Relaxed point defects in Tl3Ni2F7 (Cmmm)

Each is one defect in a periodic cell, named by the atoms that it adds and removes. Nearby atoms may have rearranged, and its site needn't be the most stable one. Unless it was free, the lattice is the bulk crystal's, which may come from another functional.

One Tl vacancy (F56Ni16Tl23), relaxed in r2SCAN+rVV10+U:
95
Lattice="-8.1079 0 -8.0213 8.1079 0 -8.0213 22.2967 -10.9971 0" pbc="T T T"
Ni 16.215 -8.957 -14.035
F 18.242 -8.917 -14.037
F 12.161 -6.986 -14.032
F 10.136 -4.011 -14.032
F 4.055 -2.081 -14.037
Ni 6.082 -2.04 -14.036
Tl 0 0 -12.116
F 16.214 -8.925 -12.028
F 20.271 -8.924 -12.034
Tl 10.134 -6.915 -12.038
Tl 14.19 -6.916 -11.994
Tl 8.107 -4.081 -11.995
Tl 12.163 -4.082 -12.038
F 2.026 -2.073 -12.034
F 6.082 -2.072 -12.029
F 14.188 -8.889 -10.051
F 8.109 -2.107 -10.051
F 28.365 -10.996 -10.034
Ni 12.175 -8.97 -10.011
Ni 16.2 -8.973 -10.01
Ni 20.272 -8.954 -10.027
F 18.243 -8.918 -10.026
F 22.297 -8.913 -10.029
F 8.109 -6.988 -10.029
F 12.156 -6.992 -10.039
F 16.221 -6.996 -10.034
F 6.076 -4.001 -10.034
F 10.14 -4.005 -10.039
F 14.187 -4.009 -10.03
F -0.001 -2.084 -10.029
F 4.054 -2.079 -10.026
Ni 2.025 -2.043 -10.027
Ni 6.097 -2.024 -10.01
Ni 10.121 -2.027 -10.011
F -6.068 -0.001 -10.034
F -2.026 0.001 -10.025
F 2.026 -0.001 -10.025
Tl 26.431 -10.995 -8.021
F 12.132 -8.89 -8.021
F 16.244 -8.896 -8.021
F 20.269 -8.917 -8.021
F 24.324 -8.917 -8.021
Tl 14.182 -6.998 -8.021
Tl 6.1 -6.89 -8.02
Tl 10.133 -6.902 -8.021
Tl 18.234 -6.917 -8.021
Tl 4.063 -4.08 -8.022
Tl 12.163 -4.095 -8.022
Tl 16.197 -4.107 -8.021
Tl 8.115 -3.999 -8.022
F -2.028 -2.08 -8.022
F 2.028 -2.08 -8.021
F 6.053 -2.101 -8.021
F 10.165 -2.107 -8.021
Tl -4.134 -0.002 -8.021
Tl 0 0 -8.021
F 20.271 -10.996 -6.017
F 28.364 -10.996 -6.008
Ni 12.175 -8.97 -6.032
Ni 16.2 -8.973 -6.033
Ni 20.272 -8.954 -6.015
F 14.188 -8.889 -5.991
F 18.243 -8.918 -6.017
F 22.298 -8.913 -6.014
F 8.108 -6.989 -6.013
F 12.156 -6.992 -6.004
F 16.221 -6.996 -6.009
F 6.076 -4.001 -6.009
F 10.141 -4.005 -6.004
F 14.188 -4.009 -6.014
F -0.001 -2.084 -6.014
F 4.054 -2.079 -6.017
F 8.109 -2.108 -5.991
Ni 2.025 -2.043 -6.016
Ni 6.097 -2.024 -6.033
Ni 10.121 -2.027 -6.032
F -6.068 -0.001 -6.008
F 2.026 -0.001 -6.018
F 16.214 -8.925 -4.014
F 20.271 -8.924 -4.008
Tl 10.134 -6.915 -4.005
Tl 14.19 -6.916 -4.048
Tl 8.107 -4.081 -4.049
Tl 12.163 -4.082 -4.005
F 2.026 -2.073 -4.009
F 6.083 -2.072 -4.014
Tl -4.054 0 -4.011
Tl 4.054 0 -4.011
Tl 0 0 -3.927
Ni 16.215 -8.957 -2.007
F 18.242 -8.917 -2.006
F 12.16 -6.986 -2.01
F 10.137 -4.011 -2.011
F 4.055 -2.08 -2.006
Ni 6.082 -2.04 -2.007
